Relaxed structures: Pm-3m Ti3AlN(111) on Pmc21 ScAlN2(100) [wurtzite (11-20)]

2 cells of Ti3AlN(111) on 2 of ScAlN2(100), with [10-1] along [010]; the film is strained by +1.8% and −2.0% in the plane and +0.3% along its normal. The learned potential PET-MAD placed the film on the substrate, for up to three pairs of terminations. DFT then relaxed up to 6 Å on each side of the interface, with the rest of the substrate held and the rest of the film rigid, and the same atoms of each slab alone.

The interface (34 Al, 58 N, 24 Sc and 30 Ti atoms), relaxed in r2SCAN+rVV10:
146
Lattice="0 5.9155 0 -9.8678 0 0 0 0 44.8" pbc="T T F"
Sc -7.434 1.011 7.142
Sc -2.5 1.011 7.142
Sc -4.967 4.91 7.143
Sc -0.033 4.91 7.143
N -5.326 0.983 7.277
N -0.392 0.983 7.277
N -7.79 4.938 7.277
N -2.856 4.938 7.277
Al -9.816 1.985 8.822
Al -4.882 1.985 8.822
N -7.916 2.125 8.78
N -2.982 2.125 8.78
N -5.446 3.794 8.78
N -0.512 3.794 8.78
Al -7.347 3.933 8.821
Al -2.413 3.933 8.821
Sc -7.414 1.039 10.482
Sc -2.48 1.039 10.482
N -5.247 1.086 10.508
N -0.313 1.086 10.508
N -7.714 4.832 10.509
N -2.78 4.832 10.509
Sc -4.944 4.878 10.484
Sc -0.01 4.878 10.484
Al -9.776 2.013 12.146
Al -4.842 2.013 12.146
N -7.898 2.132 12.146
N -2.964 2.132 12.146
N -5.431 3.784 12.146
N -0.497 3.784 12.146
Al -7.309 3.903 12.146
Al -2.375 3.903 12.146
Sc -7.404 1.038 13.807
Sc -2.47 1.038 13.807
N -5.242 1.085 13.807
N -0.308 1.085 13.807
N -7.709 4.83 13.807
N -2.775 4.83 13.807
Sc -4.937 4.878 13.807
Sc -0.003 4.878 13.807
Al -9.776 2.013 15.468
Al -4.842 2.013 15.468
N -7.898 2.132 15.468
N -2.964 2.132 15.468
N -5.431 3.784 15.468
N -0.497 3.784 15.468
Al -7.309 3.903 15.468
Al -2.375 3.903 15.468
Sc -7.404 1.038 17.129
Sc -2.47 1.038 17.129
N -5.242 1.085 17.129
N -0.308 1.085 17.129
N -7.709 4.83 17.129
N -2.775 4.83 17.129
Sc -4.937 4.878 17.129
Sc -0.003 4.878 17.129
Al -9.776 2.013 18.79
Al -4.842 2.013 18.79
N -7.898 2.132 18.79
N -2.964 2.132 18.79
N -5.431 3.784 18.79
N -0.497 3.784 18.79
Al -7.309 3.903 18.79
Al -2.375 3.903 18.79
Sc -7.404 1.038 20.451
Sc -2.47 1.038 20.451
N -5.242 1.085 20.451
N -0.308 1.085 20.451
N -7.709 4.83 20.451
N -2.775 4.83 20.451
Sc -4.937 4.878 20.451
Sc -0.003 4.878 20.451
Al -9.759 2.036 22.048
Al -4.841 2.025 22.069
Al -7.313 3.874 22.072
Al -2.373 3.889 22.056
N -7.87 2.087 22.161
N -2.954 2.111 22.154
N -5.42 3.815 22.179
N -0.484 3.817 22.159
N -5.265 1.039 23.634
N -0.354 1.088 23.595
N -2.82 4.872 23.612
N -7.8 4.793 23.66
Sc -7.444 0.968 23.887
Sc -2.527 1.047 23.884
Sc -4.996 4.859 23.919
Sc -0.101 4.913 23.88
Al -0.014 2.003 25.159
Al -7.463 3.924 25.249
Al -2.493 3.98 25.184
Al -4.968 1.857 25.256
N -8.061 2.117 25.58
N -3.158 2.257 25.585
N -0.697 3.706 25.624
N -5.637 3.635 25.678
Ti -8.874 0.753 27.216
Ti -1.613 2.13 27.167
Ti -4.073 3.603 27.192
Al -3.9 0.475 27.318
Ti -6.609 2.204 27.256
Ti -1.383 5.071 27.301
Ti -6.309 5.163 27.302
Al -8.919 3.816 27.39
N -0.659 0.751 28.388
N -5.617 3.618 28.486
Ti -4.785 2.049 29.534
Ti -9.701 2.273 29.516
Al -2.3 3.661 29.532
Al -7.241 0.68 29.557
Ti -2.29 0.703 29.601
Ti -7.23 3.628 29.684
Ti -4.731 5.028 29.717
Ti -9.681 5.247 29.681
N -3.939 0.681 30.802
N -8.912 3.675 30.806
Ti -8.096 2.124 31.935
Ti -3.15 2.24 31.909
Ti -5.593 0.674 31.978
Al -0.663 0.726 31.989
Al -5.595 3.631 32.014
Ti -0.663 3.671 31.987
Ti -8.007 5.086 32.011
Ti -3.068 5.18 32.004
N -7.234 0.698 33.169
N -2.3 3.656 33.169
Ti -8.879 0.698 34.346
Al -3.94 0.698 34.34
Al -8.874 3.655 34.34
Ti -3.945 3.656 34.346
Ti -6.413 2.175 34.363
Ti -1.48 2.179 34.364
Ti -6.414 5.137 34.364
Ti -1.479 5.133 34.363
N -0.646 0.699 35.565
N -5.58 3.657 35.565
Al -7.204 0.7 36.686
Al -2.27 3.658 36.686
Ti -2.237 0.692 36.839
Ti -9.654 2.164 36.784
Ti -4.717 2.187 36.777
Ti -7.171 3.65 36.839
Ti -9.651 5.145 36.777
Ti -4.72 5.122 36.784
N -3.951 0.697 37.674
N -8.885 3.655 37.674

The strained slab of Pm-3m Ti3AlN(111) alone (10 Al, 10 N and 30 Ti atoms), relaxed in r2SCAN+rVV10:
50
Lattice="0 5.9155 0 -9.8678 0 0 0 0 24" pbc="T T F"
Al -3.969 0.692 6.679
Al -8.903 3.651 6.68
Ti -8.912 0.693 6.857
Ti -6.45 2.179 6.938
Ti -1.516 2.164 6.938
Ti -3.978 3.647 6.858
Ti -6.45 5.122 6.939
Ti -1.517 5.136 6.94
N -0.645 0.693 8.018
N -5.58 3.65 8.018
Al -7.234 0.692 9.15
Ti -2.295 0.693 9.215
Ti -9.696 2.168 9.214
Ti -4.763 2.174 9.214
Ti -7.229 3.65 9.216
Al -2.3 3.65 9.15
Ti -9.696 5.134 9.216
Ti -4.76 5.124 9.215
N -3.941 0.692 10.385
N -8.875 3.651 10.385
Ti -5.575 0.69 11.57
Al -0.639 0.692 11.58
Ti -8.039 2.167 11.566
Ti -3.105 2.173 11.569
Al -5.573 3.65 11.58
Ti -0.641 3.648 11.57
Ti -8.038 5.13 11.57
Ti -3.104 5.126 11.567
N -7.202 0.692 12.76
N -2.268 3.65 12.76
Ti -8.847 0.692 13.937
Al -3.908 0.692 13.931
Al -8.842 3.649 13.931
Ti -3.913 3.65 13.937
Ti -6.381 2.169 13.954
Ti -1.448 2.173 13.955
Ti -6.382 5.131 13.955
Ti -1.447 5.127 13.954
N -0.614 0.693 15.156
N -5.548 3.651 15.156
Al -7.172 0.694 16.277
Al -2.238 3.652 16.277
Ti -2.205 0.686 16.43
Ti -9.622 2.158 16.375
Ti -4.685 2.181 16.368
Ti -7.139 3.644 16.43
Ti -9.619 5.139 16.368
Ti -4.688 5.116 16.375
N -3.919 0.691 17.265
N -8.853 3.649 17.265

The interface (34 Al, 58 N, 24 Sc and 30 Ti atoms), relaxed in r2SCAN+rVV10:
146
Lattice="0 5.9155 0 -9.8678 0 0 0 0 43.2" pbc="T T F"
Sc -7.434 1.011 6.552
Sc -2.5 1.011 6.552
Sc -4.967 4.91 6.554
Sc -0.033 4.91 6.554
N -5.326 0.983 6.688
N -0.392 0.983 6.688
N -7.79 4.938 6.688
N -2.856 4.938 6.688
Al -9.816 1.985 8.232
Al -4.882 1.985 8.232
N -7.916 2.125 8.19
N -2.982 2.125 8.19
N -5.446 3.794 8.19
N -0.512 3.794 8.19
Al -7.347 3.933 8.232
Al -2.413 3.933 8.232
Sc -7.414 1.039 9.893
Sc -2.48 1.039 9.893
N -5.247 1.086 9.919
N -0.313 1.086 9.919
N -7.714 4.832 9.919
N -2.78 4.832 9.919
Sc -4.944 4.878 9.895
Sc -0.01 4.878 9.895
Al -9.776 2.013 11.556
Al -4.842 2.013 11.556
N -7.898 2.132 11.556
N -2.964 2.132 11.556
N -5.431 3.784 11.556
N -0.497 3.784 11.556
Al -7.309 3.903 11.556
Al -2.375 3.903 11.556
Sc -7.404 1.038 13.217
Sc -2.47 1.038 13.217
N -5.242 1.085 13.217
N -0.308 1.085 13.217
N -7.709 4.83 13.217
N -2.775 4.83 13.217
Sc -4.937 4.878 13.217
Sc -0.003 4.878 13.217
Al -9.776 2.013 14.878
Al -4.842 2.013 14.878
N -7.898 2.132 14.878
N -2.964 2.132 14.878
N -5.431 3.784 14.878
N -0.497 3.784 14.878
Al -7.309 3.903 14.878
Al -2.375 3.903 14.878
Sc -7.404 1.038 16.539
Sc -2.47 1.038 16.539
N -5.242 1.085 16.539
N -0.308 1.085 16.539
N -7.709 4.83 16.539
N -2.775 4.83 16.539
Sc -4.937 4.878 16.539
Sc -0.003 4.878 16.539
Al -9.776 2.013 18.2
Al -4.842 2.013 18.2
N -7.898 2.132 18.2
N -2.964 2.132 18.2
N -5.431 3.784 18.2
N -0.497 3.784 18.2
Al -7.309 3.903 18.2
Al -2.375 3.903 18.2
Sc -7.404 1.038 19.861
Sc -2.47 1.038 19.861
N -5.242 1.085 19.861
N -0.308 1.085 19.861
N -7.709 4.83 19.861
N -2.775 4.83 19.861
Sc -4.937 4.878 19.861
Sc -0.003 4.878 19.861
Al -9.789 1.997 21.483
Al -4.825 2.031 21.499
N -7.902 2.121 21.516
N -0.501 3.775 21.517
Al -7.306 3.885 21.497
Al -2.384 3.898 21.5
N -2.943 2.102 21.581
N -5.417 3.811 21.559
N -0.327 0.958 23.043
N -5.286 1.146 23.141
N -7.718 4.803 23.137
N -2.841 4.867 23.112
Sc -7.425 1.001 23.161
Sc -0.002 4.795 23.217
Sc -4.977 4.956 23.219
Sc -2.487 1.053 23.315
Al -9.732 1.807 24.63
Al -5.019 2.208 24.701
N -0.551 3.477 24.69
Al -2.349 3.937 24.667
N -7.894 2.127 24.78
Al -7.421 3.929 24.785
N -3.185 2.273 24.937
N -5.524 4.072 25.072
N -1.887 5.168 26.071
N -5.74 1.47 26.246
Ti -5.586 5.539 26.523
Ti -7.944 1.66 26.735
Ti -0.521 3.349 26.713
Al -3.046 1.839 26.811
Ti -0.626 0.387 27.056
Al -8.105 4.847 27.189
Ti -5.636 3.039 27.372
Ti -3.057 4.605 27.415
N -9.624 1.975 28.093
N -4.878 4.825 28.271
Ti -1.584 2.021 29.225
Ti -4.067 0.539 29.353
Ti -8.938 3.401 29.403
Ti -6.514 4.971 29.427
Ti -8.983 0.5 29.454
Al -1.491 4.903 29.527
Al -6.513 1.918 29.598
Ti -4.113 3.423 29.622
N -3.111 1.9 30.606
N -8.116 4.89 30.63
Ti -7.259 0.45 31.844
Ti -2.325 0.452 31.838
Al -9.723 1.929 31.839
Ti -4.789 1.929 31.837
Ti -7.259 3.409 31.838
Ti -2.325 3.408 31.844
Ti -9.723 4.887 31.837
Al -4.789 4.887 31.839
N -6.428 1.933 33.022
N -1.494 4.89 33.022
Ti -5.601 0.457 34.197
Ti -0.668 0.453 34.196
Ti -8.074 1.931 34.19
Al -3.126 1.935 34.202
Ti -5.602 3.411 34.196
Ti -0.667 3.415 34.197
Al -8.059 4.892 34.202
Ti -3.14 4.888 34.19
N -9.721 1.936 35.371
N -4.787 4.893 35.371
Ti -8.848 0.45 36.479
Ti -3.916 0.463 36.48
Ti -8.849 3.42 36.48
Ti -3.915 3.408 36.479
Ti -1.458 1.933 36.571
Ti -6.392 4.891 36.571
Al -6.398 1.935 36.678
Al -1.464 4.893 36.678

The strained slab of Pm-3m Ti3AlN(111) alone (10 Al, 10 N and 30 Ti atoms), relaxed in r2SCAN+rVV10:
50
Lattice="0 5.9155 0 -9.8678 0 0 0 0 24" pbc="T T F"
N -6.458 1.889 6.783
N -1.524 4.846 6.783
Ti -5.664 0.379 7.607
Ti -0.73 0.441 7.608
Ti -8.172 1.888 7.595
Ti -0.73 3.336 7.607
Ti -5.664 3.399 7.608
Ti -3.239 4.846 7.595
Al -3.202 1.889 7.725
Al -8.136 4.846 7.725
N -9.777 1.888 8.828
N -4.843 4.846 8.828
Al -6.467 1.888 10.02
Al -1.533 4.846 10.02
Ti -8.93 0.427 10.06
Ti -3.995 0.392 10.058
Ti -1.536 1.889 10.061
Ti -8.929 3.35 10.058
Ti -3.996 3.385 10.06
Ti -6.47 4.847 10.061
N -3.185 1.889 11.232
N -8.119 4.847 11.232
Ti -7.278 0.408 12.429
Ti -2.344 0.409 12.423
Al -9.742 1.887 12.424
Ti -4.808 1.887 12.422
Ti -7.278 3.367 12.423
Ti -2.344 3.366 12.429
Ti -9.742 4.845 12.422
Al -4.808 4.845 12.424
N -6.447 1.89 13.607
N -1.513 4.848 13.607
Ti -5.62 0.415 14.782
Ti -0.686 0.411 14.781
Ti -8.093 1.888 14.775
Al -3.144 1.892 14.787
Ti -5.62 3.369 14.781
Ti -0.686 3.373 14.782
Ti -3.159 4.846 14.775
Al -8.078 4.85 14.787
N -9.74 1.893 15.956
N -4.806 4.851 15.956
Ti -8.867 0.408 17.064
Ti -3.934 0.42 17.065
Ti -8.868 3.378 17.065
Ti -3.933 3.366 17.064
Ti -1.477 1.891 17.156
Ti -6.411 4.848 17.156
Al -6.416 1.893 17.263
Al -1.482 4.851 17.263

The interface (34 Al, 58 N, 24 Sc and 30 Ti atoms), relaxed in r2SCAN+rVV10:
146
Lattice="0 5.9155 0 -9.8678 0 0 0 0 44.8" pbc="T T F"
N -7.95 2.082 6.799
N -3.016 2.082 6.799
N -5.483 3.836 6.799
N -0.549 3.836 6.799
Al -9.702 2.229 7.107
Al -4.768 2.229 7.107
Al -7.235 3.689 7.108
Al -2.301 3.689 7.108
Sc -7.413 1.004 8.416
Sc -2.479 1.004 8.416
Sc -4.945 4.914 8.417
Sc -0.011 4.914 8.417
N -5.269 1.103 8.503
N -0.335 1.103 8.503
N -7.736 4.816 8.502
N -2.802 4.816 8.502
N -7.897 2.114 10.105
N -2.963 2.114 10.105
N -5.431 3.802 10.105
N -0.497 3.802 10.105
Al -9.78 2.025 10.157
Al -4.846 2.025 10.157
Al -7.314 3.891 10.156
Al -2.38 3.891 10.156
Sc -7.404 1.038 11.784
Sc -2.47 1.038 11.784
N -5.242 1.085 11.784
N -0.308 1.085 11.784
N -7.709 4.83 11.784
N -2.775 4.83 11.784
Sc -4.937 4.878 11.784
Sc -0.003 4.878 11.784
Al -9.776 2.013 13.445
Al -4.842 2.013 13.445
N -7.898 2.132 13.445
N -2.964 2.132 13.445
N -5.431 3.784 13.445
N -0.497 3.784 13.445
Al -7.309 3.903 13.445
Al -2.375 3.903 13.445
Sc -7.404 1.038 15.106
Sc -2.47 1.038 15.106
N -5.242 1.085 15.106
N -0.308 1.085 15.106
N -7.709 4.83 15.106
N -2.775 4.83 15.106
Sc -4.937 4.878 15.106
Sc -0.003 4.878 15.106
Al -9.776 2.013 16.767
Al -4.842 2.013 16.767
N -7.898 2.132 16.767
N -2.964 2.132 16.767
N -5.431 3.784 16.767
N -0.497 3.784 16.767
Al -7.309 3.903 16.767
Al -2.375 3.903 16.767
Sc -7.404 1.038 18.428
Sc -2.47 1.038 18.428
N -5.242 1.085 18.428
N -0.308 1.085 18.428
N -7.709 4.83 18.428
N -2.775 4.83 18.428
Sc -4.937 4.878 18.428
Sc -0.003 4.878 18.428
Al -9.776 2.013 20.089
Al -4.842 2.013 20.089
N -7.898 2.132 20.089
N -2.964 2.132 20.089
N -5.431 3.784 20.089
N -0.497 3.784 20.089
Al -7.309 3.903 20.089
Al -2.375 3.903 20.089
N -7.771 4.871 21.629
Sc -4.887 4.901 21.719
N -2.743 4.876 21.744
Sc -7.433 1.045 21.783
N -5.248 1.09 21.767
Sc -2.473 1.089 21.772
N -0.326 1.114 21.767
Sc -0.063 4.894 21.767
Al -7.303 3.989 23.227
N -5.431 3.798 23.343
Al -4.853 2.04 23.408
Al -9.798 2.067 23.412
N -2.976 2.224 23.427
N -7.933 2.257 23.387
N -0.536 3.842 23.494
Al -2.41 4.024 23.484
N -7.58 5.182 24.643
N -0.253 1.062 25.08
Sc -7.462 1.233 25.087
N -5.237 1.159 25.135
Sc -2.49 1.202 25.082
Sc -9.584 4.838 25.113
Sc -5.261 4.9 25.05
N -2.936 5.045 25.058
Ti -0.152 1.179 27.04
Ti -2.815 5.126 27.024
Ti -5.017 1.041 27.092
Al -7.626 5.282 27.487
Al -2.62 2.45 27.695
Ti -7.542 2.352 27.86
Ti -5.052 3.784 27.882
Ti -0.194 3.953 27.912
N -4.279 5.491 28.618
N -9.302 2.3 28.766
Ti -3.531 1.028 29.823
Ti -8.52 0.811 29.941
Ti -5.954 5.446 29.876
Al -5.951 2.432 30.021
Ti -1.042 2.36 29.995
Ti -3.447 4.024 29.99
Al -1.046 5.365 29.986
Ti -8.407 3.753 30.099
N -2.708 2.433 31.127
N -7.583 5.351 31.128
Ti -1.892 0.834 32.24
Ti -6.82 0.998 32.284
Ti -4.311 2.42 32.346
Al -4.318 5.393 32.312
Al -9.258 2.371 32.354
Ti -1.812 3.811 32.401
Ti -6.726 3.959 32.388
Ti -9.232 5.322 32.357
N -5.946 2.411 33.529
N -1.012 5.369 33.529
Ti -5.126 0.934 34.725
Ti -0.192 0.93 34.724
Ti -7.591 2.411 34.706
Al -2.653 2.41 34.7
Ti -5.126 3.888 34.724
Ti -0.192 3.892 34.725
Al -7.587 5.368 34.7
Ti -2.658 5.369 34.706
N -9.226 2.412 35.926
N -4.293 5.37 35.926
Al -5.916 2.413 37.047
Al -0.983 5.371 37.047
Ti -8.364 0.943 37.138
Ti -3.433 0.919 37.145
Ti -8.367 3.877 37.145
Ti -3.43 3.9 37.138
Ti -0.95 2.405 37.2
Ti -5.883 5.363 37.2
N -2.664 2.41 38.035
N -7.598 5.368 38.035
